Relaxed structures: Im-3m Na(111) on P63/mmc ZrNi3(0001)

3 cells of Na(111) on 4 of ZrNi3(0001), with [11-2] along [11-20]; the film is strained by +2.4% and +2.4% in the plane and −1.2% along its normal. The learned potential PET-MAD placed the film on the substrate, for up to three pairs of terminations. DFT then relaxed up to 6 Å on each side of the interface, with the rest of the substrate held and the rest of the film rigid, and the same atoms of each slab alone.

The interface (Na30Ni72Zr24), relaxed in r2SCAN+rVV10:
126
Lattice="10.4966 0 0 -5.2483 9.0903 0 0 0 35.84" pbc="T T F"
Zr 0.002 3.032 6.638
Zr 5.25 3.032 6.638
Zr -2.622 7.577 6.638
Zr 2.626 7.577 6.638
Ni 1.296 0.746 6.686
Ni 6.544 0.746 6.686
Ni 3.952 0.751 6.686
Ni 9.201 0.751 6.686
Ni 2.624 3.05 6.688
Ni 7.872 3.05 6.688
Ni -1.329 5.291 6.686
Ni 1.328 5.296 6.686
Ni 3.92 5.291 6.686
Ni 6.576 5.296 6.686
Ni 0 7.596 6.688
Ni 5.248 7.596 6.688
Ni 0.001 1.429 8.744
Ni 5.249 1.429 8.744
Ni -1.388 3.832 8.745
Ni 1.388 3.833 8.745
Ni 3.86 3.832 8.745
Ni 6.636 3.833 8.745
Ni -2.624 5.974 8.744
Ni 2.625 5.974 8.744
Ni -4.012 8.377 8.745
Ni -1.236 8.378 8.745
Ni 1.236 8.377 8.745
Ni 4.012 8.378 8.745
Zr 2.624 1.516 8.763
Zr 7.872 1.516 8.763
Zr 0 6.061 8.763
Zr 5.248 6.061 8.763
Ni 1.217 0.703 10.883
Ni 4.031 0.704 10.883
Ni 6.465 0.703 10.883
Ni 9.279 0.704 10.883
Zr 0 3.03 10.87
Zr 5.249 3.03 10.87
Ni 2.624 3.141 10.884
Ni 7.873 3.141 10.884
Ni -1.407 5.248 10.883
Ni 1.407 5.249 10.883
Ni 3.841 5.248 10.883
Ni 6.655 5.249 10.883
Zr -2.624 7.575 10.87
Zr 2.624 7.575 10.87
Ni 0 7.686 10.884
Ni 5.248 7.686 10.884
Ni 0 1.407 12.99
Ni 5.251 1.413 13.004
Zr 2.63 1.516 12.997
Zr 7.872 1.515 13.001
Ni -1.408 3.842 13
Ni 1.409 3.843 12.997
Ni 3.85 3.838 13.004
Ni 6.65 3.837 13.006
Ni -2.623 5.947 12.999
Ni 2.626 5.95 12.999
Zr 0.002 6.059 13.011
Zr 5.251 6.055 12.999
Ni -4.029 8.386 12.99
Ni -1.214 8.387 12.997
Ni 1.219 8.387 13
Ni 4.029 8.385 12.992
Ni 1.235 0.711 15.109
Ni 4.018 0.708 15.132
Ni 6.49 0.711 15.143
Ni 9.256 0.715 15.12
Zr 0.001 3.028 15.087
Zr 5.25 3.028 15.126
Ni 2.623 3.124 15.131
Ni 7.875 3.114 15.145
Ni 1.392 5.257 15.149
Ni 3.863 5.262 15.136
Ni 6.64 5.257 15.145
Zr -2.624 7.572 15.085
Zr 2.625 7.575 15.094
Ni 0.003 7.665 15.148
Ni 5.248 7.657 15.114
Ni -1.391 5.255 15.152
Ni -3.978 8.357 17.146
Ni 5.247 1.438 17.204
Ni 0 1.471 17.157
Zr 2.632 1.521 17.214
Ni -1.303 3.779 17.208
Ni 1.307 3.784 17.214
Ni 3.871 3.827 17.195
Ni 6.616 3.819 17.208
Ni -2.627 6.07 17.221
Zr 0.001 6.06 17.248
Ni 2.626 6.061 17.211
Zr 5.251 6.053 17.246
Ni -1.323 8.332 17.201
Ni 1.312 8.331 17.224
Ni 3.979 8.357 17.155
Zr 7.866 1.515 17.259
Na 5.175 3.008 19.497
Na -2.359 4.614 19.64
Na 0.061 2.353 19.726
Na 2.357 4.702 19.686
Na 3.201 7.838 19.69
Na -3.257 8.072 19.712
Na -0.129 8.759 19.666
Na 7.289 1.377 21.48
Na 5.595 5.76 21.541
Na -0.184 5.997 22.06
Na -0.094 0.366 22.624
Na 3.746 2.842 22.569
Na -2.038 8.743 23.459
Na 2.871 6.554 23.648
Na 8.137 3.621 23.748
Na 6.357 0.354 24.806
Na 1.108 3.384 24.806
Na 6.357 6.414 24.806
Na 9.856 0.354 26.018
Na 4.608 3.385 26.018
Na -0.641 6.415 26.018
Na 2.861 0.358 27.352
Na 8.109 3.388 27.352
Na 2.861 6.418 27.352
Na 6.365 0.363 28.31
Na 1.117 3.393 28.31
Na 6.365 6.424 28.31
Na 9.872 0.363 29.408
Na 4.624 3.393 29.408
Na -0.625 6.423 29.408

The strained slab of Im-3m Na(111) alone (Na30), relaxed in r2SCAN+rVV10:
30
Lattice="10.4966 0 0 -5.2483 9.0903 0 0 0 24" pbc="T T F"
Na 9.907 0.346 6.841
Na 4.625 3.401 6.835
Na -0.615 6.412 6.839
Na 2.89 0.361 8.044
Na 8.128 3.381 8.023
Na 2.876 6.427 8.041
Na 6.381 0.356 8.917
Na 1.13 3.382 8.915
Na 6.379 6.409 8.916
Na 9.878 0.349 10.27
Na 4.628 3.38 10.272
Na -0.619 6.41 10.27
Na 2.877 0.346 11.543
Na 8.124 3.377 11.537
Na 2.877 6.406 11.543
Na 6.376 0.346 12.563
Na 1.128 3.376 12.563
Na 6.376 6.406 12.563
Na 9.875 0.347 13.774
Na 4.627 3.377 13.774
Na -0.621 6.407 13.774
Na 2.881 0.35 15.108
Na 8.129 3.38 15.108
Na 2.881 6.41 15.108
Na 6.385 0.356 16.067
Na 1.137 3.386 16.067
Na 6.385 6.416 16.067
Na 9.892 0.356 17.165
Na 4.643 3.386 17.165
Na -0.605 6.416 17.165
